Relaxed surfaces of NiV2O6 (P-1)

Miller indices refer to the conventional cell with roughly a = 4.8 Å, b = 7.1 Å, c = 8.8 Å, alpha = 102.2°, beta = 90.2°, gamma = 94.1°. A slab's termination, or an adsorbate's site, needn't be the most stable one. Unless it was free, the lattice is the bulk crystal's, which may come from another functional.

A (010) slab (6 Ni, 36 O and 12 V atoms, net moment 12 μB), relaxed in r2SCAN+U:
54
Lattice="4.7931 0 0 0.0293 8.7925 0 0 0 28.8328" pbc="T T F"
O 3.551 2.926 7.301
O 0.946 4.543 7.537
O 0.957 1.331 7.579
V 0.193 2.942 7.962
O 2.026 7.315 8.263
V 1.553 0.19 8.773
V 1.545 5.656 8.76
O 2.75 0.926 9.6
O 2.714 4.882 9.587
O 0.053 2.981 9.679
O 0.278 5.918 9.864
O 0.339 8.747 9.897
Ni 4.174 1.483 10.857
Ni 4.19 4.441 10.913
Ni 4.374 7.353 11.03
O 3.264 2.949 11.903
O 3.397 5.938 12.014
O 0.933 1.82 12.076
O 3.613 0.013 12.185
O 1.114 7.117 12.156
O 1.083 4.457 12.405
V 1.876 2.848 12.882
V 1.967 5.996 12.948
V 3.446 0.048 13.862
O 2.566 1.537 14.215
O 2.992 4.456 14.217
O 2.615 7.355 14.269
O 0.16 0.054 14.616
O 0.586 2.973 14.618
O 0.566 5.948 14.564
V 4.499 4.462 14.971
V 1.214 7.307 15.885
V 1.276 1.662 15.951
O 2.069 0.053 16.428
O 4.332 4.497 16.648
O 2.067 6.186 16.677
O 2.218 2.69 16.757
O 4.577 7.365 16.819
O 4.681 1.561 16.93
Ni 3.6 5.95 17.803
Ni 3.755 0.07 17.92
Ni 3.771 3.027 17.975
O 2.843 4.556 18.936
O 2.904 7.385 18.969
O 3.098 1.53 19.154
O 0.402 3.585 19.232
O 0.467 8.421 19.246
V 1.598 4.32 20.06
V 1.637 7.647 20.072
O 1.155 5.987 20.57
V 2.958 1.568 20.871
O 2.195 3.18 21.254
O 2.235 8.76 21.296
O 4.394 1.585 21.532

A (110) slab (9 Ni, 54 O and 18 V atoms, net moment 18 μB), relaxed in r2SCAN+U:
81
Lattice="8.7925 0 0 1.4856 8.7768 0 0 0 27.7355" pbc="T T F"
O 7.296 8.494 7.306
O 3.2 2.977 8.037
O 8.431 2.961 8.014
O 5.812 2.65 8.49
V 7.29 8.699 8.862
V 7.447 2.834 9.229
V 4.196 2.869 9.243
O 4.241 0.737 9.365
O 7.385 0.719 9.359
O 7.262 7.144 9.625
O 4.315 4.538 9.844
O 7.33 4.476 9.862
O 1.431 7.269 9.999
O 4.429 7.269 10.05
Ni 2.925 5.917 10.134
Ni 8.73 5.869 10.066
Ni 5.839 5.761 10.215
O 1.439 4.561 10.25
O 8.798 2.191 10.629
V 3.127 0.075 10.718
V 8.545 0.075 10.693
O 2.867 2.216 10.659
V 1.429 3.096 11.129
O 5.812 2.431 11.176
O 1.427 0.167 11.493
O 9.011 8.66 11.917
O 8.403 5.921 11.993
O 5.626 8.676 11.951
O 3.168 5.906 12.058
O 5.798 5.664 12.295
V 5.794 2.761 12.771
O 1.425 3.366 12.789
O 4.294 3.643 13.166
O 7.293 3.638 13.203
V 7.398 5.762 13.25
V 4.212 5.766 13.284
Ni 1.403 0.037 13.749
O 5.766 1.324 13.679
O 2.911 1.361 13.874
O 8.714 1.385 13.869
O 4.3 7.376 13.862
O 7.289 7.352 13.866
Ni 8.745 8.757 13.868
Ni 5.808 8.701 13.987
O 1.445 7.413 14.056
V 2.998 2.971 14.451
V 8.605 2.976 14.486
O 8.711 5.099 14.533
O 2.917 5.095 14.57
O 5.786 5.371 14.946
V 1.417 5.977 14.964
O 1.413 3.073 15.441
O 4.043 2.832 15.677
O 7.6 2.817 15.742
O 1.585 0.061 15.784
O 6.993 0.078 15.818
O 5.784 8.57 16.243
V 5.782 5.642 16.607
O 1.399 6.307 16.559
V 4.084 8.663 17.017
V 7.458 8.663 17.042
O 4.343 6.522 17.077
O 7.206 6.546 17.106
Ni 1.372 2.976 17.521
O 5.772 4.176 17.485
Ni 4.286 2.821 17.601
O 2.782 1.469 17.686
O 5.78 1.468 17.736
Ni 7.273 2.869 17.67
O 2.896 4.2 17.892
O 8.673 4.262 17.873
O 8.741 1.594 18.11
O 2.97 8.001 18.371
O 8.619 8.019 18.377
V 3.015 5.869 18.493
V 8.556 5.904 18.507
V 8.713 0.039 18.873
O 1.399 6.088 19.246
O 4.011 5.761 19.698
O 7.573 5.777 19.721
O 8.707 0.244 20.43

A (100) slab (9 Ni, 54 O and 18 V atoms, net moment 18 μB), relaxed in r2SCAN+U:
81
Lattice="7.1429 0 0 -1.8484 8.596 0 0 0 30.3833" pbc="T T F"
O 0.285 3.353 7.109
O -0.495 8.302 7.064
O 0.659 5.973 7.47
V 0.788 4.353 8.211
V 0.225 7.561 8.247
O 2.891 0.528 9.037
O 2.252 3.431 8.961
O -1.013 7.225 9.422
O -0.41 4.325 9.486
O 1.782 6.449 9.589
V 2.184 1.901 9.803
O 0.492 1.562 9.856
Ni 4.969 8.466 10.435
Ni 6.164 2.75 10.489
Ni 5.69 5.638 10.513
O 4.058 6.773 10.964
O 5.36 1.045 11.126
V 2.392 6.467 11.089
O 4.721 4.006 11.15
O 2.856 2.064 11.371
O 2.191 4.861 11.844
O 1.588 7.828 11.906
O -0.007 3.242 12.103
O -1.105 8.377 12.057
O -0.252 5.885 12.165
V 4.392 0.8 12.535
V 3.713 3.869 12.532
V -0.151 7.532 13.049
V 0.524 4.43 13.061
O 4.514 2.422 13.403
O 4.258 5.042 13.503
O 3.532 8.565 13.509
O 2.625 0.521 13.818
O 2.031 3.393 13.814
O 1.357 6.23 14.166
O -0.507 4.3 14.417
O -1.159 7.219 14.388
O 0.198 1.533 14.693
V 1.85 1.858 14.653
Ni 5.709 2.676 15.164
Ni 5.26 5.539 15.22
Ni 4.56 8.405 15.192
V 1.976 6.357 15.73
O 3.628 6.682 15.691
O 4.985 0.996 15.996
O 4.333 3.915 15.967
O 2.469 1.985 16.218
O 1.795 4.821 16.569
O 1.201 7.694 16.565
O -0.432 3.173 16.881
O -1.555 8.246 16.874
O -0.689 5.793 16.98
V 3.977 0.683 17.334
V 3.302 3.785 17.322
V -0.566 7.415 17.849
V 0.113 4.346 17.852
O 4.078 2.329 18.218
O 3.833 4.973 18.28
O 3.082 8.433 18.326
O 2.238 0.387 18.478
O 1.635 3.353 18.54
O 0.97 6.151 19.013
O -0.895 4.209 19.233
V 1.434 1.748 19.295
O -1.534 7.17 19.257
O -0.232 1.442 19.419
Ni 5.278 2.577 19.87
Ni 4.804 5.465 19.895
Ni 4.151 8.345 19.949
O 3.334 6.653 20.527
V 1.642 6.314 20.58
O 2.044 1.766 20.795
O 4.236 3.89 20.897
O 4.839 0.99 20.961
O 0.935 7.686 21.346
O 1.573 4.784 21.422
V 3.6 0.654 22.137
V 3.038 3.861 22.172
O 3.167 2.242 22.913
O 3.541 4.862 23.274
O 2.472 8.509 23.319
